Relaxed surfaces of Ru2TiSb (I4/mmm)

Miller indices refer to the conventional cell with roughly a = 4.2 Å, c = 6.8 Å. A slab's termination, or an adsorbate's site, needn't be the most stable one. Unless it was free, the lattice is the bulk crystal's, which may come from another functional.

A (112) slab (14 Ru, 7 Sb and 7 Ti atoms), relaxed in r2SCAN:
28
Lattice="4.5477 0 0 0 5.9933 0 0 0 28.2245" pbc="T T F"
Sb 2.401 0 7.154
Ti 2.413 2.997 7.49
Ru 0.122 1.445 7.566
Ru 0.122 4.549 7.566
Ti 0.146 0 9.556
Ru 2.403 1.494 9.604
Sb 0.142 2.997 9.628
Ru 2.403 4.5 9.604
Ru 0.196 1.5 11.818
Ru 0.196 4.493 11.818
Sb 2.492 0 11.871
Ti 2.535 2.997 11.881
Ti 0.599 0 14.112
Ru 2.872 1.497 14.112
Sb 0.599 2.997 14.112
Ru 2.872 4.496 14.112
Ti 3.21 2.997 16.344
Sb 3.252 0 16.354
Ru 1.001 1.5 16.406
Ru 1.001 4.493 16.406
Ru 3.342 1.494 18.62
Sb 1.055 2.997 18.596
Ru 3.342 4.5 18.62
Ti 1.051 0 18.668
Ru 1.075 1.445 20.658
Ti 3.332 2.997 20.735
Ru 1.075 4.549 20.658
Sb 3.344 0 21.071

A (213) slab (32 Ru, 16 Sb and 16 Ti atoms), relaxed in r2SCAN:
64
Lattice="9.0955 0 0 1.9746 9.2682 0 0 0 26.3608" pbc="T T F"
Ti 0.744 0 7.726
Sb 9.733 3.041 7.895
Ru 7.628 1.468 8.04
Sb 5.194 2.83 7.988
Ru 2.79 1.487 8.071
Ru 7.392 4.237 8.687
Ru 2.942 4.269 8.667
Ti 5.115 5.62 8.888
Ti 9.681 5.702 8.943
Sb 5.149 8.468 9.158
Ru 2.768 7.284 9.323
Sb 9.476 8.536 9.321
Ru 7.342 7.114 9.436
Ru 5.241 0.84 9.984
Ru 0.694 0.87 9.976
Ti 2.927 2.265 10.248
Ti 7.5 2.261 10.227
Ru 5.162 3.763 10.672
Ru 9.709 3.768 10.697
Sb 2.852 5.225 11.031
Sb 7.412 5.183 11.076
Ru 5.068 6.667 11.391
Ru 9.663 6.664 11.421
Ti 2.768 8.174 11.682
Ti 7.3 8.151 11.664
Ru 2.984 0.312 12.059
Ru 7.561 0.302 12.062
Sb 5.238 1.757 12.432
Sb 0.686 1.789 12.493
Ru 7.462 3.234 12.845
Ru 2.931 3.251 12.827
Ti 5.133 4.716 13.165
Ti 9.707 4.718 13.196
Ru 2.813 6.183 13.534
Ru 7.379 6.2 13.516
Sb 5.059 7.645 13.868
Sb 9.602 7.677 13.929
Ru 2.761 9.122 14.302
Ru 7.28 9.132 14.299
Ti 2.977 1.26 14.679
Ti 7.541 1.282 14.697
Ru 5.177 2.77 14.94
Ru 0.677 2.767 14.969
Sb 2.893 4.209 15.33
Sb 7.428 4.251 15.285
Ru 5.131 5.666 15.664
Ru 9.679 5.671 15.689
Ti 2.818 7.168 16.113
Ti 7.34 7.173 16.134
Ru 5.051 8.564 16.385
Ru 9.6 8.593 16.377
Ru 7.499 2.32 16.925
Sb 5.364 0.898 17.04
Ru 2.977 2.149 17.038
Sb 0.596 0.966 17.203
Ti 5.159 3.732 17.418
Ti 9.725 3.814 17.473
Ru 2.803 5.165 17.694
Ru 7.448 5.197 17.674
Ru 2.955 7.947 18.29
Ru 7.213 7.966 18.321
Sb 9.646 6.604 18.373
Sb 5.107 6.393 18.466
Ti 3.027 0.165 18.635

A (114) slab (28 Ru, 14 Sb and 14 Ti atoms), relaxed in r2SCAN:
56
Lattice="7.5234 0 0 2.749 10.9947 0 0 0 25.0983" pbc="T T F"
Sb 6.298 2.766 7.64
Ru 4.909 0.547 7.779
Ru 3.677 3.064 7.834
Sb 3.445 8.014 8.091
Ti 4.66 5.218 8.377
Ti 9.786 10.861 8.354
Ru 0.832 1.984 9.109
Ru 4.735 10.16 9.136
Ru 7.076 4.752 9.178
Ru 5.865 7.467 9.187
Sb 2.093 4.304 9.441
Sb 7.314 9.617 9.468
Ti 3.391 1.456 9.622
Ti 8.465 6.958 9.627
Ru 5.895 0.924 10.432
Ru 4.653 3.656 10.436
Ru 3.42 6.387 10.436
Ru 9.788 9.149 10.428
Ti 7.137 3.1 11.064
Ti 4.779 8.603 11.091
Sb 0.878 0.361 11.15
Sb 5.955 5.873 11.213
Ru 2.157 2.604 11.765
Ru 8.501 5.342 11.801
Ru 7.329 8.083 11.815
Ru 6.149 10.786 11.795
Sb 4.643 2.017 12.535
Ti 3.473 4.775 12.549
Ti 8.609 10.272 12.549
Sb 2.302 7.533 12.563
Ru 7.14 1.467 13.283
Ru 5.967 4.208 13.297
Ru 4.788 6.946 13.333
Ru 3.546 9.758 13.303
Sb 0.991 3.677 13.885
Sb 6.068 9.189 13.948
Ti 2.167 0.947 14.007
Ti 7.332 6.45 14.034
Ru 4.68 0.4 14.671
Ru 3.525 3.163 14.662
Ru 2.292 5.894 14.662
Ru 8.573 8.626 14.666
Ti 6.004 2.592 15.472
Ti 3.555 8.094 15.477
Sb 9.904 10.928 15.631
Sb 4.853 5.246 15.657
Ru 1.081 2.082 15.912
Ru 7.392 4.798 15.92
Ru 6.113 7.566 15.989
Ru 4.96 10.384 15.963
Ti 2.286 4.332 16.721
Ti 7.432 9.684 16.745
Sb 3.501 1.536 17.007
Ru 3.269 6.486 17.264
Ru 9.56 9.003 17.32
Sb 8.171 6.784 17.458

A (102) slab (16 Ru, 8 Sb and 8 Ti atoms), relaxed in r2SCAN:
32
Lattice="4.2379 0 0 0 10.8925 0 0 0 24.0165" pbc="T T F"
Sb 2.119 9.507 7.386
Ti 2.119 4.373 7.558
Ru 2.119 6.806 7.6
Ru 2.119 1.293 7.734
Sb 0 2.45 8.542
Ti 0 7.884 8.691
Ru 0 5.124 8.759
Ru 0 10.473 8.832
Ti 2.119 0.671 9.973
Ru 2.119 3.446 10.027
Sb 2.119 6.209 10.09
Ru 2.119 8.887 10.158
Ru 0 1.666 11.262
Ti 0 4.338 11.276
Ru 0 7.127 11.424
Sb 0 9.856 11.387
Sb 2.119 2.536 12.63
Ru 2.119 5.265 12.593
Ti 2.119 8.054 12.741
Ru 2.119 10.726 12.754
Ru 0 3.505 13.858
Sb 0 6.183 13.927
Ti 0 0.828 14.043
Ru 0 8.946 13.989
Ru 2.119 1.919 15.184
Ti 2.119 4.508 15.325
Ru 2.119 7.268 15.258
Sb 2.119 9.942 15.475
Ru 0 0.206 16.282
Ru 0 5.586 16.417
Ti 0 8.019 16.458
Sb 0 2.885 16.631
